Relaxed crystal structures

SrLaFeTiO6 (F-43m), relaxed in r2SCAN+U+rVV10:
{"group": "F-43m", "cell": {"a": 7.821}, "sites": [["Sr", "4a", 0, 0, 0], ["La", "4b", 0.5, 0.5, 0.5], ["Fe", "4c", 0.25, 0.25, 0.25], ["Ti", "4d", 0.75, 0.75, 0.75], ["O", "24g", 0.5028, 0.25, 0.25]]}

MgMnTi2O6 (R3), relaxed in r2SCAN+U+rVV10:
{"group": "R3", "cell": {"a": 5.098, "c": 13.987}, "sites": [["Mg", "3a", 0, 0, 0], ["Mn", "3a", 0, 0, 0.2845], ["Ti", "3a", 0, 0, 0.4977], ["Ti", "3a", 0, 0, 0.7901], ["O", "9b", 0.0161, 0.6504, 0.0669], ["O", "9b", 0.0512, 0.3514, 0.5581]]}

La2NiTiO6 (P21/c), relaxed in r2SCAN+U+rVV10:
{"group": "P2_1/c", "cell": {"a": 5.541, "b": 5.559, "c": 9.596, "beta": 125.31}, "sites": [["La", "4e", 0.2427, 0.0331, 0.7492], ["Ni", "2a", 0, 0, 0], ["Ti", "2d", 0.5, 0, 0.5], ["O", "4e", 0.1822, 0.2083, 0.4601], ["O", "4e", 0.2515, 0.7205, 0.4586], ["O", "4e", 0.3334, 0.0158, 0.2568]]}

SrBiFeTiO6 (R3), relaxed in r2SCAN+U+rVV10:
{"group": "R3", "cell": {"a": 5.572, "c": 13.642}, "sites": [["Sr", "3a", 0, 0, 0], ["Bi", "3a", 0, 0, 0.476], ["Fe", "3a", 0, 0, 0.7563], ["Ti", "3a", 0, 0, 0.2494], ["O", "9b", 0.0211, 0.5588, 0.0205], ["O", "9b", 0.1117, 0.3373, 0.8477]]}

CrTi2O5 (P-1), relaxed in r2SCAN+U+rVV10:
{"group": "P-1", "cell": {"a": 5.013, "b": 5.688, "c": 7.025, "alpha": 70.43, "beta": 89.72, "gamma": 64.17}, "sites": [["Cr", "1a", 0, 0, 0], ["Cr", "1b", 0, 0, 0.5], ["Ti", "2i", 0.3596, 0.2705, 0.2729], ["Ti", "2i", 0.3754, 0.266, 0.7733], ["O", "2i", 0.0475, 0.618, 0.1525], ["O", "2i", 0.1918, 0.008, 0.2482], ["O", "2i", 0.2549, 0.1696, 0.5431], ["O", "2i", 0.3464, 0.6326, 0.6549], ["O", "2i", 0.4128, 0.8524, 0.9348]]}

Fe2TiO5 (Cmcm), relaxed in r2SCAN+U+rVV10:
{"group": "Cmcm", "cell": {"a": 3.728, "b": 9.85, "c": 9.919}, "sites": [["Fe", "8f", 0, 0.1399, 0.0625], ["Ti", "4c", 0, 0.8185, 0.25], ["O", "4c", 0, 0.2522, 0.25], ["O", "8f", 0, 0.0475, 0.6189], ["O", "8f", 0, 0.3068, 0.5782]]}

MnTiO3 (R3c), relaxed in r2SCAN+U+rVV10:
{"group": "R3c", "cell": {"a": 5.193, "c": 13.704}, "sites": [["Mn", "6a", 0, 0, 0], ["Ti", "6a", 0, 0, 0.2223], ["O", "18b", 0.0571, 0.3425, 0.2861]]}

Pb2Bi2NiTi3O12 (P1), relaxed in r2SCAN+U+rVV10:
{"group": "P1", "cell": {"a": 5.665, "b": 5.649, "c": 9.595, "alpha": 91.47, "beta": 75.37, "gamma": 59.21}, "sites": [["Pb", "1a", 0, 0, 0], ["Pb", "1a", 0.4926, 0.2717, 0.7336], ["Bi", "1a", 0.4768, 0.7232, 0.2655], ["Bi", "1a", 0.9355, 0.5505, 0.4891], ["Ni", "1a", 0.798, 0.1132, 0.3499], ["Ti", "1a", 0.2675, 0.8865, 0.6143], ["Ti", "1a", 0.2848, 0.3634, 0.1072], ["Ti", "1a", 0.7804, 0.6235, 0.8634], ["O", "1a", 0.0705, 0.2581, 0.7075], ["O", "1a", 0.0779, 0.7455, 0.7284], ["O", "1a", 0.0769, 0.4769, 0.9633], ["O", "1a", 0.0948, 0.9399, 0.4616], ["O", "1a", 0.0966, 0.7487, 0.2026], ["O", "1a", 0.0664, 0.2687, 0.2352], ["O", "1a", 0.571, 0.4886, 0.9546], ["O", "1a", 0.5745, 0.989, 0.9795], ["O", "1a", 0.5878, 0.9425, 0.4597], ["O", "1a", 0.5886, 0.7527, 0.7105], ["O", "1a", 0.5834, 0.4953, 0.4758], ["O", "1a", 0.5651, 0.2901, 0.2127]]}

NaGdTiO4 (Pbcm), relaxed in r2SCAN+U+rVV10:
{"group": "Pbcm", "cell": {"a": 12.55, "b": 5.338, "c": 5.24}, "sites": [["Na", "4d", 0.0849, 0.0021, 0.25], ["Gd", "4d", 0.3931, 0.0197, 0.25], ["Ti", "4d", 0.233, 0.5075, 0.25], ["O", "4c", 0.257, 0.25, 0], ["O", "4c", 0.7177, 0.25, 0], ["O", "4d", 0.0948, 0.54, 0.25], ["O", "4d", 0.4329, 0.444, 0.25]]}

Sr2TiO4 (I4/mmm), relaxed in r2SCAN+U+rVV10:
{"group": "I4/mmm", "cell": {"a": 3.879, "c": 12.558}, "sites": [["Sr", "4e", 0, 0, 0.3544], ["Ti", "2a", 0, 0, 0], ["O", "4c", 0, 0.5, 0], ["O", "4e", 0, 0, 0.1583]]}

Gd2ZnTiO6 (P21/c), relaxed in r2SCAN+U+rVV10:
{"group": "P2_1/c", "cell": {"a": 5.342, "b": 5.647, "c": 9.299, "beta": 124.55}, "sites": [["Gd", "4e", 0.2312, 0.0667, 0.7486], ["Zn", "2a", 0, 0, 0], ["Ti", "2d", 0.5, 0, 0.5], ["O", "4e", 0.1499, 0.1865, 0.4473], ["O", "4e", 0.2586, 0.7069, 0.4419], ["O", "4e", 0.3655, 0.0378, 0.2571]]}

Sm2MnTiO6 (P21/c), relaxed in r2SCAN+U+rVV10:
{"group": "P2_1/c", "cell": {"a": 5.413, "b": 5.723, "c": 9.45, "beta": 124.57}, "sites": [["Sm", "4e", 0.2309, 0.0648, 0.7484], ["Mn", "2a", 0, 0, 0], ["Ti", "2d", 0.5, 0, 0.5], ["O", "4e", 0.1535, 0.1846, 0.4473], ["O", "4e", 0.2586, 0.7104, 0.4396], ["O", "4e", 0.371, 0.0407, 0.2612]]}

Fe2O3 (R-3c), relaxed in r2SCAN+U+rVV10:
{"group": "R-3c", "cell": {"a": 5.038, "c": 13.738}, "sites": [["Fe", "12c", 0, 0, 0.3551], ["O", "18e", 0.3054, 0, 0.25]]}
